Relaxed surfaces of Cd5Ga6O14 (Cmc21)

Miller indices refer to the conventional cell with roughly a = 11.4 Å, b = 11.2 Å, c = 10.3 Å. A slab's termination, or an adsorbate's site, needn't be the most stable one. Unless it was free, the lattice is the bulk crystal's, which may come from another functional.

A (110) slab (20 Cd, 24 Ga and 56 O atoms), relaxed in r2SCAN with the first 60 atoms held:
100
Lattice="8.007 0 0 0 10.2892 0 0 0 30.4834" pbc="T T F"
O 3.861 1.648 10.733
Cd 7.565 5.118 10.993
Ga 5.504 2.391 11.225
O 1.772 3.944 11.222
O 2.24 9.362 11.157
O 5.362 4.217 11.322
Ga 2.098 7.536 11.254
O 5.831 9.089 11.257
Cd 0.038 10.263 11.486
O 3.741 6.792 11.746
O 0.654 6.84 12.117
Ga 5.054 7.935 12.408
Cd 3.385 0.48 12.663
O 1.358 1.379 12.84
Ga 1.36 3.211 12.842
O 5.61 1.611 12.916
O 7.737 3.944 13.212
Cd 4.257 5.114 13.155
O 6.074 6.756 13.391
Ga 7.762 7.536 13.54
O 4.195 8.961 13.673
O 7.66 9.362 13.679
Ga 6.567 2.791 13.959
O 2.572 3.842 14.085
Cd 5.8 10.259 14.738
O 5.28 3.816 14.787
Cd 1.13 0.48 14.862
O 3.64 1.127 15.18
O 0.205 6.792 15.194
Ga 3.683 8.062 15.224
O 7.195 1.648 15.289
Ga 3.717 2.917 15.259
O 3.76 6.271 15.303
Cd 6.27 5.625 15.622
Cd 1.6 5.114 15.745
O 2.12 8.961 15.696
O 4.828 8.986 16.399
Ga 0.833 7.935 16.524
O 3.206 3.816 16.81
O 7.747 4.217 16.804
Ga 7.646 2.391 16.944
O 1.327 1.611 17.092
O 7.67 9.089 17.271
Cd 3.144 10.259 17.329
O 6.042 6.524 17.644
O 1.79 6.756 17.568
Ga 6.04 8.356 17.642
Cd 4.015 5.625 17.821
Ga 2.346 2.791 18.076
O 6.746 1.695 18.366
O 3.659 1.648 18.737
Cd 7.362 5.118 18.998
Ga 5.302 2.391 19.229
O 1.569 3.944 19.226
O 2.038 9.362 19.161
O 5.16 4.217 19.327
Ga 1.896 7.536 19.259
O 5.629 9.089 19.262
Cd 7.843 10.263 19.49
O 3.539 6.792 19.751
O 0.446 6.615 7.191
O 4.435 6.29 7.292
O 2.376 8.942 7.481
Cd 6.516 5.818 7.632
Ga 3.843 7.904 7.659
Cd 1.764 5.125 7.979
Ga 1.004 7.987 8.288
O 4.893 9.077 8.548
O 3.367 4.015 8.747
O 7.741 4.14 8.705
O 1.598 1.694 9.125
Ga 7.997 2.455 9.201
O 7.918 9.082 9.229
Cd 3.061 10.226 9.305
O 2.166 6.973 9.451
Ga 6.256 8.444 9.615
O 6.314 6.591 9.737
Cd 4.322 5.632 9.831
Ga 2.712 2.91 10.013
O 6.927 1.63 10.354
O 0.473 6.775 20.13
Ga 4.688 8.055 20.47
Cd 3.079 0.487 20.653
O 1.086 1.446 20.746
Ga 1.144 3.299 20.869
O 5.234 1.828 21.033
Cd 4.339 5.081 21.179
O 7.489 3.938 21.255
Ga 7.411 7.599 21.282
O 5.802 6.838 21.359
O 4.033 9.16 21.736
O 7.666 9.285 21.778
O 2.508 3.932 21.935
Ga 6.396 2.843 22.196
Cd 5.636 10.27 22.505
Ga 3.558 2.759 22.825
Cd 0.884 0.673 22.851
O 5.024 3.797 23.003
O 2.965 1.146 23.192
O 6.955 1.47 23.292

A (110) slab with OH added as an adsorbate (20 Cd, 24 Ga, 1 H and 57 O atoms, net moment 1 μB), relaxed in r2SCAN with the first 53 atoms held:
102
Lattice="8.007 0 0 0 10.2892 0 0 0 30.4834" pbc="T T F"
O 0.446 6.615 5.941
O 4.435 6.29 6.042
O 2.376 8.942 6.231
Cd 6.516 5.818 6.382
Ga 3.843 7.904 6.409
Cd 1.764 5.125 6.729
Ga 1.004 7.987 7.038
O 4.893 9.077 7.298
O 3.367 4.015 7.497
O 7.741 4.14 7.455
O 1.598 1.694 7.875
Ga 7.997 2.455 7.951
O 7.918 9.082 7.979
Cd 3.061 10.226 8.055
O 2.166 6.973 8.201
Ga 6.256 8.444 8.365
O 6.314 6.591 8.487
Cd 4.322 5.632 8.581
Ga 2.712 2.91 8.763
O 6.927 1.63 9.104
O 3.861 1.648 9.483
Cd 7.565 5.118 9.743
O 2.24 9.362 9.907
Ga 5.504 2.391 9.975
O 1.772 3.944 9.972
Ga 2.098 7.536 10.004
O 5.831 9.089 10.007
O 5.362 4.217 10.072
Cd 0.038 10.263 10.236
O 3.741 6.792 10.496
O 0.654 6.84 10.867
Ga 5.054 7.935 11.158
Cd 3.385 0.48 11.413
O 1.358 1.379 11.59
Ga 1.36 3.211 11.592
O 5.61 1.611 11.666
Cd 4.257 5.114 11.905
O 7.737 3.944 11.962
O 6.074 6.756 12.141
Ga 7.762 7.536 12.29
O 4.195 8.961 12.423
O 7.66 9.362 12.429
Ga 6.567 2.791 12.709
O 2.572 3.842 12.835
O 5.28 3.816 13.537
Cd 5.8 10.259 13.488
Cd 1.13 0.48 13.612
O 3.64 1.127 13.93
O 0.205 6.792 13.944
O 7.195 1.648 14.039
Ga 3.717 2.917 14.009
Ga 3.683 8.062 13.974
O 3.76 6.271 14.053
Cd 6.237 5.658 14.332
Cd 1.618 5.115 14.491
O 2.146 8.982 14.52
O 4.902 8.966 15.057
Ga 0.858 7.918 15.291
O 7.729 4.218 15.436
O 3.175 3.764 15.589
Ga 7.581 2.42 15.698
O 1.213 1.529 15.963
O 7.661 9.024 16.078
Cd 3.351 10.235 16.143
O 1.801 6.713 16.328
O 6.024 6.509 16.368
Ga 5.997 8.33 16.398
Cd 4.027 5.554 16.654
Ga 2.273 2.75 16.857
O 6.61 1.725 17.098
O 3.621 1.68 17.577
Cd 7.432 5.157 17.596
O 5.195 9.134 17.807
Cd 7.995 0.118 17.89
O 1.358 3.95 17.863
O 2.072 9.268 17.871
Ga 1.952 7.415 18.049
Ga 5.261 2.436 18.106
O 5.327 4.262 18.058
O 3.566 6.696 18.606
O 0.476 6.76 18.875
Ga 4.765 8.01 19.167
Cd 2.965 0.31 19.401
O 1.163 1.494 19.394
Ga 1.224 3.369 19.602
O 7.384 9.51 19.837
O 5.189 1.933 19.924
Cd 4.71 5.129 20.049
O 5.943 6.966 20.134
Ga 7.632 7.713 20.169
O 7.627 3.888 20.26
O 2.769 3.914 20.409
O 4.015 9.084 20.444
Cd 5.661 10.217 21.115
Ga 3.774 2.643 21.21
Ga 6.56 2.79 21.187
Cd 0.794 0.227 21.392
O 2.917 1.082 21.566
O 0.594 8.174 21.71
O 5.109 3.714 21.875
O 7.025 1.275 22.077
H 1.213 7.555 22.105

A (110) slab with OH added as an adsorbate (20 Cd, 24 Ga, 1 H and 57 O atoms, net moment 1 μB), relaxed in r2SCAN with the first 53 atoms held:
102
Lattice="8.007 0 0 0 10.2892 0 0 0 30.4834" pbc="T T F"
O 0.446 6.615 5.941
O 4.435 6.29 6.042
O 2.376 8.942 6.231
Cd 6.516 5.818 6.382
Ga 3.843 7.904 6.409
Cd 1.764 5.125 6.729
Ga 1.004 7.987 7.038
O 4.893 9.077 7.298
O 3.367 4.015 7.497
O 7.741 4.14 7.455
O 1.598 1.694 7.875
Ga 7.997 2.455 7.951
O 7.918 9.082 7.979
Cd 3.061 10.226 8.055
O 2.166 6.973 8.201
Ga 6.256 8.444 8.365
O 6.314 6.591 8.487
Cd 4.322 5.632 8.581
Ga 2.712 2.91 8.763
O 6.927 1.63 9.104
O 3.861 1.648 9.483
Cd 7.565 5.118 9.743
O 2.24 9.362 9.907
Ga 5.504 2.391 9.975
O 1.772 3.944 9.972
Ga 2.098 7.536 10.004
O 5.831 9.089 10.007
O 5.362 4.217 10.072
Cd 0.038 10.263 10.236
O 3.741 6.792 10.496
O 0.654 6.84 10.867
Ga 5.054 7.935 11.158
Cd 3.385 0.48 11.413
O 1.358 1.379 11.59
Ga 1.36 3.211 11.592
O 5.61 1.611 11.666
Cd 4.257 5.114 11.905
O 7.737 3.944 11.962
O 6.074 6.756 12.141
Ga 7.762 7.536 12.29
O 4.195 8.961 12.423
O 7.66 9.362 12.429
Ga 6.567 2.791 12.709
O 2.572 3.842 12.835
O 5.28 3.816 13.537
Cd 5.8 10.259 13.488
Cd 1.13 0.48 13.612
O 3.64 1.127 13.93
O 0.205 6.792 13.944
O 7.195 1.648 14.039
Ga 3.717 2.917 14.009
Ga 3.683 8.062 13.974
O 3.76 6.271 14.053
Cd 6.249 5.646 14.319
Cd 1.605 5.103 14.497
O 2.138 8.976 14.466
O 4.842 9 15.124
Ga 0.862 7.927 15.27
O 7.72 4.196 15.439
O 3.198 3.78 15.585
Ga 7.604 2.387 15.717
O 1.28 1.569 15.886
O 7.688 9.081 16.005
Cd 3.229 0.032 16.055
O 6.027 6.54 16.328
O 1.824 6.737 16.3
Ga 6.043 8.36 16.369
Cd 4.035 5.589 16.608
Ga 2.295 2.772 16.853
O 6.668 1.705 17.148
O 3.634 1.683 17.58
Cd 7.412 5.175 17.568
O 1.354 3.966 17.836
O 2.077 9.298 17.847
O 5.62 9.148 17.95
O 5.319 4.269 18.037
Ga 1.938 7.438 18.029
Ga 5.282 2.44 18.098
Cd 7.856 10.241 18.077
O 3.594 6.78 18.535
O 0.4 6.832 18.759
Ga 4.849 8.012 19.147
O 1.113 1.483 19.349
Cd 2.932 0.311 19.396
Ga 1.204 3.353 19.557
O 5.235 1.934 19.922
Cd 4.626 5.151 20.019
O 5.92 6.911 20.138
O 7.663 3.932 20.289
Ga 7.686 7.467 20.338
O 7.677 9.342 20.253
O 2.766 3.871 20.354
O 4.092 9.139 20.374
Cd 5.769 10.195 21.112
Ga 3.795 2.637 21.184
Ga 6.546 2.859 21.186
Cd 0.853 0.508 21.475
O 2.961 1.074 21.56
O 5.081 3.756 21.851
O 0.548 7.106 21.867
H 0.682 6.164 22.002
O 7.009 1.361 22.11

A (110) slab (20 Cd, 24 Ga and 56 O atoms), relaxed in r2SCAN with the first 53 atoms held:
100
Lattice="8.007 0 0 0 10.2892 0 0 0 30.4834" pbc="T T F"
O 0.446 6.615 5.941
O 4.435 6.29 6.042
O 2.376 8.942 6.231
Cd 6.516 5.818 6.382
Ga 3.843 7.904 6.409
Cd 1.764 5.125 6.729
Ga 1.004 7.987 7.038
O 4.893 9.077 7.298
O 3.367 4.015 7.497
O 7.741 4.14 7.455
O 1.598 1.694 7.875
Ga 7.997 2.455 7.951
O 7.918 9.082 7.979
Cd 3.061 10.226 8.055
O 2.166 6.973 8.201
Ga 6.256 8.444 8.365
O 6.314 6.591 8.487
Cd 4.322 5.632 8.581
Ga 2.712 2.91 8.763
O 6.927 1.63 9.104
O 3.861 1.648 9.483
Cd 7.565 5.118 9.743
O 2.24 9.362 9.907
Ga 5.504 2.391 9.975
O 1.772 3.944 9.972
Ga 2.098 7.536 10.004
O 5.831 9.089 10.007
O 5.362 4.217 10.072
Cd 0.038 10.263 10.236
O 3.741 6.792 10.496
O 0.654 6.84 10.867
Ga 5.054 7.935 11.158
Cd 3.385 0.48 11.413
O 1.358 1.379 11.59
Ga 1.36 3.211 11.592
O 5.61 1.611 11.666
Cd 4.257 5.114 11.905
O 7.737 3.944 11.962
O 6.074 6.756 12.141
Ga 7.762 7.536 12.29
O 4.195 8.961 12.423
O 7.66 9.362 12.429
Ga 6.567 2.791 12.709
O 2.572 3.842 12.835
O 5.28 3.816 13.537
Cd 5.8 10.259 13.488
Cd 1.13 0.48 13.612
O 3.64 1.127 13.93
O 0.205 6.792 13.944
O 7.195 1.648 14.039
Ga 3.717 2.917 14.009
Ga 3.683 8.062 13.974
O 3.76 6.271 14.053
Cd 6.244 5.649 14.314
O 2.129 8.98 14.427
Cd 1.601 5.111 14.488
O 4.833 8.984 15.205
Ga 0.849 7.947 15.25
O 7.722 4.199 15.429
O 3.173 3.789 15.558
Ga 7.583 2.402 15.703
Cd 3.19 0.043 16.033
O 1.244 1.57 15.965
O 7.673 9.095 16.001
O 6.027 6.51 16.312
O 1.84 6.755 16.251
Ga 6.066 8.323 16.431
Cd 4.001 5.62 16.589
Ga 2.294 2.811 16.866
O 6.64 1.716 17.122
O 3.667 1.713 17.497
Cd 7.39 5.106 17.572
O 1.434 4.073 17.832
O 2.124 9.323 17.81
Cd 0.092 0.177 17.974
O 5.269 4.302 17.987
Ga 1.902 7.496 17.956
Ga 5.281 2.479 18.09
O 5.918 8.778 18.213
O 3.492 6.776 18.563
O 0.368 6.847 18.685
O 1.172 1.613 19.346
Ga 4.584 8.02 19.328
Cd 3.053 0.512 19.376
Ga 1.207 3.463 19.56
Ga 7.241 7.892 19.594
O 5.178 1.99 19.896
Cd 4.633 5.133 19.987
O 7.55 3.983 20.074
O 5.813 6.969 20.255
O 7.731 9.486 20.27
O 2.712 3.988 20.455
O 4.039 9.272 20.473
Ga 6.504 2.922 21.084
Cd 5.746 0.009 21.161
Ga 3.696 2.762 21.373
Cd 0.929 0.725 21.471
O 2.971 1.218 21.819
O 5.094 3.846 21.832
O 7.026 1.475 22.058
